Relaxed crystal structures

K5O (Pmmn), relaxed in r2SCAN:
{"group": "Pmmn", "origin": 2, "cell": {"a": 5.335, "b": 14.713, "c": 8.07}, "sites": [["O", "2a", 0.25, 0.25, 0.1257], ["K", "2b", 0.25, 0.75, 0.872], ["K", "4e", 0.25, 0.1212, 0.3502], ["K", "4e", 0.25, 0.1258, 0.8936]]}

K5Te (Pmmn), relaxed in r2SCAN:
{"group": "Pmmn", "origin": 2, "cell": {"a": 4.92, "b": 18.18, "c": 8.484}, "sites": [["Te", "2a", 0.25, 0.25, 0.1477], ["K", "2b", 0.25, 0.75, 0.5689], ["K", "4e", 0.25, 0.068, 0.3273], ["K", "4e", 0.25, 0.644, 0.0569]]}

NaBa3O2 (Pmmn), relaxed in r2SCAN:
{"group": "Pmmn", "origin": 2, "cell": {"a": 4.319, "b": 14.132, "c": 8.077}, "sites": [["Ba", "2a", 0.25, 0.25, 0.1236], ["Ba", "4e", 0.25, 0.0035, 0.8059], ["Na", "2b", 0.25, 0.75, 0.4095], ["O", "4e", 0.25, 0.0725, 0.0903]]}

KBa3O2 (Pmmn), relaxed in r2SCAN:
{"group": "Pmmn", "origin": 2, "cell": {"a": 4.323, "b": 14.577, "c": 8.998}, "sites": [["Ba", "2a", 0.25, 0.25, 0.032], ["Ba", "4e", 0.25, -0.0155, 0.8265], ["K", "2b", 0.25, 0.75, 0.4592], ["O", "4e", 0.25, 0.0777, 0.0613]]}

KBa3O2 (Cmcm), relaxed in r2SCAN:
{"group": "Cmcm", "cell": {"a": 4.334, "b": 17.616, "c": 14.451}, "sites": [["K", "4c", 0, 0.0028, 0.25], ["Ba", "4c", 0, 0.7463, 0.25], ["Ba", "8f", 0, 0.3377, 0.0238], ["O", "8f", 0, 0.2223, 0.5804]]}

Na5Sb (Pmmn), relaxed in r2SCAN:
{"group": "Pmmn", "origin": 2, "cell": {"a": 5.117, "b": 9.735, "c": 7.852}, "sites": [["Sb", "2a", 0.25, 0.25, -0.0281], ["Na", "2b", 0.25, 0.75, 0.7615], ["Na", "4e", 0.25, 0.9374, 0.121], ["Na", "4e", 0.25, 0.0944, 0.6014]]}

K5Te (Pmmn), relaxed in r2SCAN:
{"group": "Pmmn", "origin": 2, "cell": {"a": 4.788, "b": 15.847, "c": 9.738}, "sites": [["Te", "2a", 0.25, 0.25, -0.1931], ["K", "2b", 0.25, 0.75, 0.9021], ["K", "4e", 0.25, 0.9106, 0.1763], ["K", "4e", 0.25, 0.1289, 0.4871]]}

Na5Te (Pmmn), relaxed in r2SCAN:
{"group": "Pmmn", "origin": 2, "cell": {"a": 4.893, "b": 9.787, "c": 8.338}, "sites": [["Te", "2a", 0.25, 0.25, -0.0674], ["Na", "2b", 0.25, 0.75, 0.7518], ["Na", "4e", 0.25, 0.9526, 0.1436], ["Na", "4e", 0.25, 0.096, 0.5716]]}

Cs2Ba3O (Pmmn), relaxed in r2SCAN:
{"group": "Pmmn", "origin": 2, "cell": {"a": 4.784, "b": 30.514, "c": 6.031}, "sites": [["O", "2a", 0.25, 0.25, 0.9744], ["Ba", "2b", 0.25, 0.75, 0.8401], ["Ba", "4e", 0.25, 0.1831, 0.7551], ["Cs", "4e", 0.25, 0.933, 0.7459]]}

Cs2K3O (Immm), relaxed in PBEsol:
{"group": "Immm", "cell": {"a": 4.274, "b": 5.3, "c": 30.954}, "sites": [["Cs", "4i", 0, 0, 0.1814], ["K", "2a", 0, 0, 0], ["K", "4i", 0, 0, 0.4468], ["O", "2d", 0.5, 0, 0.5]]}

RbBa3O2 (Pmmn), relaxed in r2SCAN:
{"group": "Pmmn", "origin": 2, "cell": {"a": 4.362, "b": 14.567, "c": 9.413}, "sites": [["Ba", "2a", 0.25, 0.25, 0.0242], ["Ba", "4e", 0.25, -0.0178, 0.8357], ["Rb", "2b", 0.25, 0.75, 0.466], ["O", "4e", 0.25, 0.0778, 0.0571]]}

RbBa3O2 (Cmcm), relaxed in r2SCAN:
{"group": "Cmcm", "cell": {"a": 10.93, "b": 18.01, "c": 6.544}, "sites": [["Rb", "4c", 0, 0.7055, 0.25], ["Ba", "4c", 0, 0.0659, 0.25], ["Ba", "8g", 0.2638, 0.9282, 0.25], ["O", "8e", 0.1531, 0, 0]]}

RbBa3O2 (Cmcm), relaxed in r2SCAN:
{"group": "Cmcm", "cell": {"a": 14.289, "b": 14.085, "c": 6.487}, "sites": [["Rb", "4c", 0, 0.1175, 0.25], ["Ba", "4c", 0, 0.5841, 0.25], ["Ba", "8g", 0.2035, 0.4077, 0.25], ["O", "8e", 0.383, 0, 0]]}

RbBa3O2 (P21/m), relaxed in r2SCAN:
{"group": "P2_1/m", "cell": {"a": 10.082, "b": 6.52, "c": 10.772, "beta": 114.34}, "sites": [["Rb", "2e", 0.0753, 0.25, 0.3726], ["Ba", "2e", 0.3766, 0.25, 0.9227], ["Ba", "2e", 0.5495, 0.25, 0.3107], ["Ba", "2e", 0.7239, 0.25, 0.8623], ["O", "4f", 0.4485, 0, 0.129]]}
